Relaxed surfaces of NaSr15Ir8Ta8O48 (R3)

Miller indices refer to the conventional cell with roughly a = 11.3 Å, c = 27.4 Å. A slab's termination, or an adsorbate's site, needn't be the most stable one. Unless it was free, the lattice is the bulk crystal's, which may come from another functional.

A (01-12) slab (16 Ir, 2 Na, 96 O, 30 Sr and 16 Ta atoms), relaxed in r2SCAN with the first 80 atoms held:
160
Lattice="11.1908 0 0 0 11.2986 0 0 0 29.5385" pbc="T T F"
Sr 2.979 0 11.714
Sr 0.182 2.844 11.705
Sr 5.811 2.844 11.698
O 3.003 3.085 11.739
O 8.59 3.08 11.746
O 0.173 5.405 11.68
O 5.763 5.4 11.673
Sr 8.571 5.649 11.717
Sr 2.977 5.653 11.682
Sr 0.179 8.458 11.7
Sr 5.815 8.458 11.703
O 2.998 8.732 11.737
O 8.574 8.727 11.739
O 0.184 11.04 11.673
O 5.78 11.036 11.677
Sr 8.575 0 11.75
O 4.268 1.309 13.507
O 9.903 1.34 13.475
O 1.507 1.569 13.518
O 7.091 1.566 13.501
O 4.265 6.957 13.506
O 9.856 6.964 13.511
O 1.506 7.216 13.522
O 7.1 7.222 13.536
Ir 0.225 0 13.69
Ta 3.016 2.826 13.696
Ta 8.613 2.791 13.721
Ir 5.813 5.649 13.695
Ir 0.214 5.656 13.698
Ta 3.016 8.473 13.696
Ta 8.611 8.51 13.717
Ir 5.816 11.295 13.699
O 10.15 9.714 13.82
O 4.528 4.081 13.873
O 10.111 4.093 13.88
O 1.761 4.339 13.879
O 7.351 4.326 13.886
O 4.531 9.726 13.868
O 1.768 9.988 13.881
O 7.36 9.994 13.888
Na 8.62 0 15.695
O 0.312 0.245 15.706
O 5.808 0.24 15.713
O 3.034 2.569 15.651
O 8.628 2.561 15.655
Sr 0.211 2.799 15.689
Sr 5.851 2.799 15.688
Sr 3.051 5.649 15.677
Sr 8.647 5.646 15.651
O 0.258 5.918 15.716
O 5.849 5.91 15.713
O 3.034 8.22 15.654
O 8.638 8.199 15.659
Sr 0.21 8.5 15.689
Sr 5.854 8.496 15.693
Sr 3.05 11.296 15.703
O 1.518 4.132 17.472
O 7.119 4.136 17.477
O 4.357 4.388 17.498
O 9.95 4.393 17.489
O 1.516 9.777 17.499
O 7.108 9.771 17.525
O 4.356 10.037 17.511
O 9.945 10.043 17.492
Ta 0.238 11.296 17.645
Ta 5.889 0 17.655
Ir 3.063 2.821 17.669
Ir 8.662 2.823 17.666
Ta 0.273 5.649 17.67
Ta 5.867 5.649 17.669
Ir 3.069 8.471 17.678
Ir 8.666 8.48 17.671
O 1.776 1.254 17.846
O 7.38 6.907 17.846
O 7.35 1.288 17.862
O 4.603 1.506 17.855
O 10.22 1.533 17.863
O 1.79 6.897 17.851
O 4.616 7.162 17.856
O 10.216 7.169 17.859
O 8.654 2.618 7.644
O 8.624 8.281 7.64
O 2.99 8.44 7.632
O 0.192 0.209 7.729
O 5.785 0.236 7.73
O 2.966 2.465 7.657
O 0.033 5.853 7.736
O 5.914 5.899 7.732
Sr 2.872 11.287 7.847
Sr 8.506 0.131 7.868
Sr 0.13 2.766 7.858
Sr 5.525 2.782 7.857
Sr 8.527 5.762 7.889
Sr 0.097 8.374 7.883
Sr 5.61 8.399 7.857
Na 2.946 5.972 8.016
O 1.381 4.084 9.548
O 6.969 4.077 9.534
O 4.215 4.416 9.481
O 6.982 9.747 9.504
O 1.39 9.759 9.544
O 9.815 10.066 9.537
O 9.815 4.411 9.582
Ta 0.184 5.625 9.646
Ta 5.741 5.625 9.638
O 4.228 10.074 9.562
Ir 2.962 2.813 9.665
Ir 8.567 2.823 9.676
Ir 2.964 8.498 9.665
Ir 8.558 8.474 9.67
Ta 0.157 11.283 9.68
Ta 5.767 11.284 9.673
O 10.142 1.54 9.845
O 1.669 6.917 9.809
O 4.545 7.2 9.825
O 1.707 1.216 9.863
O 7.318 1.211 9.851
O 4.547 1.539 9.866
O 7.302 6.872 9.886
O 10.125 7.185 9.879
Sr 3.112 0.038 19.75
Sr 8.704 0.041 19.747
Sr 5.911 2.806 19.746
O 3.088 3.089 19.665
O 8.686 3.098 19.663
O 0.271 5.381 19.672
O 5.868 5.383 19.672
O 3.096 8.738 19.672
O 8.691 8.746 19.668
O 0.254 11.039 19.67
O 5.855 11.044 19.677
Sr 0.323 2.806 19.751
Sr 3.114 5.687 19.794
Sr 8.707 5.69 19.781
Sr 0.322 8.48 19.755
Sr 5.913 8.483 19.753
O 1.735 1.467 21.491
O 4.468 1.465 21.49
O 7.331 1.469 21.487
O 10.063 1.465 21.481
Ta 3.107 2.89 21.52
Ta 8.702 2.893 21.516
O 1.736 7.12 21.495
O 4.47 7.117 21.49
O 7.331 7.121 21.489
O 10.065 7.117 21.485
Ta 3.108 8.548 21.527
Ta 8.703 8.549 21.522
Ir 0.307 0.017 21.61
Ir 5.904 0.017 21.617
Ir 0.309 5.665 21.611
Ir 5.905 5.666 21.61
O 1.733 4.229 21.731
O 4.486 4.219 21.725
O 7.328 4.23 21.729
O 10.082 4.218 21.727
O 1.731 9.881 21.729
O 4.487 9.87 21.738
O 7.327 9.882 21.732
O 10.083 9.87 21.734

A (01-12) slab (16 Ir, 2 Na, 96 O, 30 Sr and 16 Ta atoms), relaxed in r2SCAN with the first 80 atoms held:
160
Lattice="11.1908 0 0 0 11.2986 0 0 0 29.5446" pbc="T T F"
O 4.051 1.309 11.685
O 9.686 1.34 11.653
O 1.291 1.569 11.696
O 6.874 1.566 11.68
O 4.049 6.957 11.684
O 9.64 6.964 11.689
O 1.29 7.216 11.7
O 6.883 7.222 11.714
Ir 0.008 0 11.869
Ta 2.8 2.826 11.874
Ta 8.397 2.791 11.899
Ir 5.597 5.649 11.873
Ir 11.188 5.656 11.876
Ta 2.8 8.473 11.874
Ta 8.394 8.51 11.896
Ir 5.6 11.295 11.877
O 4.314 9.726 12.047
O 9.934 9.714 11.998
O 4.312 4.081 12.051
O 9.894 4.093 12.059
O 1.544 4.339 12.057
O 7.134 4.326 12.064
O 1.551 9.988 12.06
O 7.143 9.994 12.066
O 2.817 2.569 13.829
O 8.411 2.561 13.834
Sr 8.43 5.646 13.83
O 2.818 8.22 13.832
O 8.422 8.199 13.837
Na 8.404 0 13.874
O 0.095 0.245 13.884
O 5.592 0.24 13.891
Sr 5.634 2.799 13.867
Sr 11.185 2.799 13.868
Sr 2.834 5.649 13.855
O 0.041 5.918 13.894
O 5.632 5.91 13.892
Sr 5.638 8.496 13.872
Sr 11.185 8.5 13.867
Sr 2.833 11.296 13.881
O 1.302 4.132 15.651
O 6.903 4.136 15.655
O 4.14 4.388 15.676
O 9.734 4.393 15.667
O 1.3 9.777 15.678
O 6.891 9.771 15.703
O 4.139 10.037 15.689
O 9.729 10.043 15.67
Ta 5.673 0 15.833
Ir 2.846 2.821 15.847
Ir 8.446 2.823 15.844
Ta 0.057 5.649 15.848
Ta 5.65 5.649 15.847
Ir 8.449 8.48 15.849
Ta 0.021 11.296 15.823
Ir 2.852 8.471 15.856
O 1.559 1.254 16.025
O 7.134 1.288 16.041
O 4.386 1.506 16.033
O 10.003 1.533 16.041
O 1.573 6.897 16.029
O 7.164 6.907 16.024
O 4.399 7.162 16.034
O 9.999 7.169 16.037
Sr 2.867 0 17.846
Sr 8.464 0.004 17.811
Sr 0.111 2.809 17.832
Sr 5.666 2.808 17.829
O 0.077 5.386 17.806
O 5.671 5.391 17.802
Sr 8.466 5.649 17.843
Sr 0.107 8.493 17.827
Sr 5.669 8.493 17.834
O 0.06 11.05 17.802
O 5.66 11.054 17.809
O 2.871 3.078 17.867
O 8.485 3.083 17.866
Sr 2.872 5.649 17.879
O 2.886 8.73 17.875
O 8.49 8.734 17.868
O 1.335 4.247 7.818
O 6.93 4.242 7.814
O 4.176 4.26 7.815
O 9.771 4.255 7.816
O 1.335 9.896 7.812
O 4.176 9.909 7.822
O 6.931 9.892 7.803
O 9.771 9.904 7.815
Ir 2.76 2.811 7.934
Ir 8.356 2.809 7.935
Ir 2.759 8.461 7.933
Ir 8.354 8.459 7.929
Ta 5.561 5.582 8.022
Ta 11.147 5.582 8.025
O 6.931 7.004 8.048
Ta 5.563 11.23 8.025
Ta 11.148 11.231 8.021
O 1.332 1.358 8.053
O 4.198 1.362 8.062
O 6.933 1.355 8.054
O 9.787 1.36 8.056
O 1.33 7.008 8.053
O 4.197 7.012 8.058
O 9.786 7.009 8.058
Sr 2.75 0.008 9.782
Sr 8.347 0.008 9.822
Sr 5.566 2.792 9.767
Sr 11.134 2.789 9.772
Sr 2.749 5.658 9.776
Sr 8.342 5.659 9.819
Sr 5.566 8.435 9.772
Sr 11.132 8.438 9.775
O 2.804 3.091 9.872
O 8.387 3.097 9.876
O 5.573 5.388 9.877
O 11.162 5.387 9.88
O 2.798 8.735 9.872
O 8.37 8.734 9.87
O 5.587 11.03 9.879
O 11.167 11.036 9.873
O 4.125 1.296 19.675
O 9.708 1.28 19.698
O 1.352 1.611 19.693
O 6.956 1.596 19.692
O 9.712 6.936 19.69
O 4.169 6.974 19.711
O 1.35 7.242 19.694
O 6.968 7.244 19.671
Ir 0.098 0.004 19.878
Ir 5.695 0.004 19.874
Ta 8.497 2.836 19.863
Ta 2.902 2.87 19.903
Ir 0.083 5.635 19.886
Ir 5.718 5.644 19.866
Ta 2.9 8.47 19.901
Ta 8.503 8.498 19.875
O 4.461 4.049 19.991
O 10.032 4.042 19.994
O 7.269 4.36 19.973
O 4.436 9.716 20.01
O 10.047 9.697 20.042
O 1.669 10.023 19.987
O 7.271 10.024 20.009
O 1.664 4.368 20.061
Na 3.153 5.731 21.525
Sr 3.009 0.029 21.653
Sr 8.613 0.069 21.67
Sr 5.744 2.732 21.684
Sr 0.198 2.791 21.698
Sr 8.523 5.701 21.683
Sr 0.184 8.239 21.692
Sr 5.725 8.294 21.668
O 2.897 2.521 21.808
O 8.445 2.615 21.813
O 2.855 8.333 21.821
O 8.437 8.252 21.815
O 5.672 0.22 21.908
O 0.059 0.256 21.904
O 5.833 5.825 21.889
O 11.071 5.804 21.908

A (0001) slab (16 Ir, 2 Na, 96 O, 30 Sr and 16 Ta atoms), relaxed in r2SCAN with the first 84 atoms held:
160
Lattice="11.2986 0 0 -5.6493 9.7848 0 0 0 33.5991" pbc="T T F"
Ir -0.004 3.257 12.254
Ir 5.649 3.262 12.255
Ir -2.827 8.16 12.254
Ir 2.83 8.153 12.254
O 0.24 1.625 13.435
Sr 2.799 1.62 13.386
O 5.91 1.601 13.402
Sr 8.496 1.614 13.386
O -1.572 3.869 13.398
O 4.081 3.866 13.402
O 1.309 4.316 13.401
O 6.957 4.317 13.402
O -2.566 6.494 13.401
Sr 0 6.523 13.403
O 3.085 6.489 13.398
Sr 5.653 6.55 13.386
O -4.362 8.765 13.435
O 1.258 8.76 13.401
O -1.513 9.212 13.398
O 4.122 9.18 13.435
Ta 0 0 14.501
Ta 5.649 0.002 14.528
Ta 2.826 4.892 14.528
Ta 8.473 4.892 14.528
O 1.506 0.587 15.663
O 7.162 0.579 15.653
O 4.388 1.021 15.655
O 10.037 1.011 15.663
Sr -0.003 3.241 15.67
O 2.569 3.293 15.653
Sr 5.649 3.262 15.654
O 8.22 3.29 15.655
O -1.311 5.468 15.65
O 4.339 5.474 15.655
O 1.569 5.915 15.65
O 7.216 5.913 15.653
Sr -2.841 8.167 15.67
O -0.258 8.186 15.65
Sr 2.844 8.162 15.67
O 5.405 8.187 15.663
Ir 2.821 1.636 16.806
Ir 8.471 1.625 16.806
Ir 0 6.523 16.793
Ir 5.656 6.524 16.806
O 6.897 2.231 17.946
O 4.132 2.696 17.946
O 0.245 4.835 17.897
O 5.918 4.858 17.946
O -1.585 7.155 17.897
O 1.34 7.58 17.897
Sr 0 0 17.954
O 1.254 2.242 17.955
O -1.522 2.675 17.964
Sr -2.799 4.907 17.97
Sr 2.799 4.907 17.97
O 4.093 7.129 17.964
O -4.335 7.578 17.955
O 3.08 9.75 17.955
O -2.571 9.765 17.964
Sr 0 9.755 17.97
Ta -0.002 3.302 19.087
Ta 5.649 3.262 19.073
Ta -2.788 8.136 19.087
Ta 2.791 8.132 19.087
Sr 2.809 1.618 20.186
Sr 8.493 1.624 20.186
O -0.249 1.672 20.209
O 5.386 1.659 20.198
O 1.533 3.83 20.197
O 7.169 3.835 20.198
O -1.256 4.291 20.204
O 4.393 4.291 20.198
O -3.099 6.543 20.197
Na 0 6.523 20.233
Sr 5.646 6.543 20.186
O 2.561 6.552 20.204
O -1.305 8.727 20.204
O 4.326 8.733 20.209
O -4.077 9.164 20.209
O 1.566 9.198 20.197
Ir 0 0 21.348
Ir -2.819 4.891 21.347
Ir 2.823 4.898 21.347
Ir -0.004 9.78 21.347
Ir 0 0 8.571
O 9.523 0.409 8.567
O 1.242 1.333 8.567
O 6.183 8.042 8.567
Sr 5.649 3.262 8.776
Sr -0.002 3.53 8.852
Sr -2.591 8.022 8.852
Sr 2.593 8.018 8.852
O 3.891 0.485 8.964
O 6.894 1.185 9.01
O 8.933 3.127 8.964
O 3.229 3.222 9.01
O 6.825 5.377 9.01
O 1.306 5.561 8.951
O -1.487 5.873 8.951
O 4.124 6.173 8.964
O 0.181 8.136 8.951
Ta 8.426 1.649 9.938
Ta 2.864 1.664 9.938
Ta 0 6.523 9.87
Ta 5.658 6.473 9.938
Sr -2.798 4.887 10.866
Sr 2.816 4.918 10.866
Sr -0.018 9.765 10.866
O 1.506 2.679 11.118
O -4.082 7.141 11.118
O 2.576 9.75 11.118
O 2.482 0.027 11.219
O 4.336 2.135 11.211
O 10.035 2.136 11.219
O 7.282 2.688 11.211
O -0.239 4.884 11.178
O 5.33 4.963 11.211
O 1.539 7.136 11.178
O -1.301 7.55 11.178
O 4.432 7.622 11.219
Na 0 0 11.431
Sr 0.019 3.244 22.33
Sr -2.85 8.146 22.33
Sr 2.83 8.18 22.33
O 9.833 0.64 22.539
O 4.088 0.669 22.483
O 1.287 0.949 22.539
O 7.017 1.017 22.474
O 3.022 3.2 22.474
O 8.675 3.206 22.483
Sr 5.649 3.262 22.542
O 1.273 5.55 22.481
O 6.91 5.568 22.474
O -1.479 5.907 22.481
O 4.184 5.91 22.483
O 0.206 8.112 22.481
O 5.827 8.196 22.539
Ta 0 6.523 23.632
Ta 2.807 1.583 23.726
Ta 8.525 1.639 23.726
Ta 5.617 6.563 23.726
Sr 0 0 24.659
O 4.189 2.336 24.728
O -1.271 2.521 24.727
O 7.181 2.46 24.728
O 1.396 2.651 24.719
O 5.577 4.989 24.728
O -4.051 7.25 24.719
O 4.102 7.424 24.727
O -2.831 9.625 24.727
O 2.656 9.668 24.719
Sr 5.709 0.494 24.758
Sr 3.223 4.593 24.758
Sr 8.016 4.697 24.758
Ir 0.011 4.121 25.101
Ir -2.086 7.715 25.101
Ir 2.075 7.733 25.101
O -1.253 5.795 25.184
O 1.258 5.802 25.184
O -0.004 7.973 25.184

A (10-11) slab (16 Ir, 2 Na, 96 O, 30 Sr and 16 Ta atoms), relaxed in r2SCAN with the first 84 atoms held:
160
Lattice="11.1908 0 0 -5.4871 9.7532 0 0 0 33.8168" pbc="T T F"
Ir 0.112 3.209 12.31
Ir 5.712 3.204 12.302
Ir -2.641 8.082 12.307
Ir 2.958 8.08 12.304
O 2.871 0.124 13.268
O 8.485 0.125 13.263
O 0.104 4.992 13.278
O 5.799 4.989 13.27
O 1.656 2.609 13.481
O 7.255 2.601 13.482
Sr -2.654 4.843 13.47
Na 2.917 4.839 13.464
O -1.101 7.472 13.487
O 4.516 7.494 13.47
Sr -5.376 9.692 13.467
Sr 0.179 9.69 13.465
O -1.173 2.439 13.687
O 4.447 2.392 13.669
O -3.928 7.319 13.687
O 1.647 7.351 13.669
Ta 2.907 1.611 14.591
Ta 8.503 1.572 14.609
Ta 0.186 6.436 14.599
Ta 5.725 6.427 14.595
O 1.396 0.717 15.536
O 6.993 0.702 15.532
O -1.348 5.588 15.544
O 4.241 5.576 15.528
O 4.153 0.547 15.732
O 9.753 0.539 15.735
Sr 0.151 3.214 15.747
Sr 5.697 3.212 15.742
O 7.003 5.428 15.749
Sr 2.977 8.051 15.741
O 1.404 5.445 15.768
Sr -2.62 8.076 15.764
O 8.521 3.022 15.949
O 0.173 7.905 15.943
O 5.763 7.897 15.942
O 2.935 3.014 15.969
Ir -2.635 4.817 16.917
Ir 2.962 4.816 16.906
Ir -5.378 9.689 16.91
Ir 0.214 9.695 16.907
O 0.145 1.732 17.867
O 5.745 1.739 17.862
O -2.601 6.612 17.875
O 3.003 6.61 17.867
Sr 2.943 1.529 18.046
Sr 0.182 6.442 18.044
Sr 5.811 6.437 18.041
Sr 8.538 1.551 18.058
O -1.088 4.204 18.087
O 4.512 4.21 18.084
O -3.84 9.078 18.1
O 1.761 9.08 18.085
O 1.677 4.048 18.289
O 7.277 4.046 18.3
O -1.08 8.939 18.286
O 4.528 8.926 18.291
Ta 0.163 3.175 19.212
Ta 5.76 3.176 19.212
Ta 3.016 8.054 19.212
Ta -2.577 8.054 19.255
O 4.246 2.301 20.132
O 9.844 2.305 20.141
O 1.507 7.182 20.134
O 7.091 7.166 20.126
O 1.416 2.142 20.334
O 7.005 2.136 20.335
O -1.288 7.014 20.296
O 4.268 7.022 20.339
Sr -2.615 4.832 20.389
Sr 2.979 4.802 20.368
Sr -5.34 9.663 20.388
Sr 0.211 9.664 20.389
O 0.184 4.619 20.555
O 5.78 4.619 20.561
O -2.563 9.498 20.563
O 3.034 9.499 20.553
Ir 2.958 1.535 21.514
Ir 8.55 1.537 21.517
Ir 0.225 6.413 21.513
Ir 5.816 6.418 21.52
O 0.012 8.057 6.659
Ir 0.111 7.086 8.054
O 2.551 3.744 8.212
Ir 2.905 1.988 8.303
O 8.473 3.484 8.727
Sr 3.23 8.099 8.667
O 5.741 8.376 8.679
O 4.398 0.814 8.757
Sr -0.125 3.417 8.798
Sr 5.836 3.734 8.754
Sr -2.875 8.031 8.848
O 10.215 1.216 9.032
O 4.251 5.713 9.039
O 7.225 0.349 9.073
O -1.08 5.82 9.12
O 7.182 5.885 9.066
O 1.421 6.087 9.145
O 1.894 0.621 9.216
Ta -5.421 9.74 9.94
Ta -2.695 4.879 9.959
Ta 0.193 9.749 10.015
Ta 2.864 4.957 10.056
Sr 8.52 1.613 10.889
O 1.381 3.869 10.861
O -1.365 8.768 10.879
O 4.219 8.876 10.888
O 4.193 3.808 10.98
O 7.014 3.969 10.961
O -1.376 3.832 11.141
Sr 5.704 6.493 11.073
O -4.183 8.634 11.188
O 5.675 1.431 11.255
Sr 2.845 1.65 11.312
Sr 0.059 6.465 11.3
O 1.282 8.632 11.268
O -2.613 6.309 11.424
O 2.907 6.258 11.432
O 0.207 1.409 11.461
Na -2.401 7.936 22.359
O 10.263 1.003 22.532
Sr 0.232 3.176 22.537
O 2.917 3.298 22.472
O 8.555 3.317 22.497
O 0.138 8.174 22.459
O 5.708 8.221 22.488
O 4.483 0.957 22.646
O 1.754 5.838 22.62
O 7.441 5.827 22.617
Sr 5.764 3.183 22.822
O 7.299 0.716 22.862
O -1.008 5.625 22.874
O 4.562 5.598 22.893
Sr 3.048 8.049 22.919
O 1.716 0.778 22.982
Ta -2.576 4.79 23.78
Ta -5.355 9.601 23.811
Ta 0.315 9.674 23.837
Ta 2.989 4.817 23.86
O 1.265 4.11 24.711
O 4.242 9.382 24.704
O 7.152 4.126 24.765
O 1.401 8.575 24.847
Sr 3.28 1.61 24.896
O -1.249 3.639 24.862
O 4.186 3.799 24.896
Sr 0.402 6.42 24.946
O 5.803 1.408 24.986
O 3.039 6.276 25.026
O -1.343 8.995 25.021
Sr 8.272 1.615 25.06
O -4.512 8.119 25.064
Ir -2.705 7.782 25.186
Sr 5.507 5.897 25.307
Ir 0.276 2.597 25.485
O -2.183 6.056 25.464
O 0.84 0.908 25.659
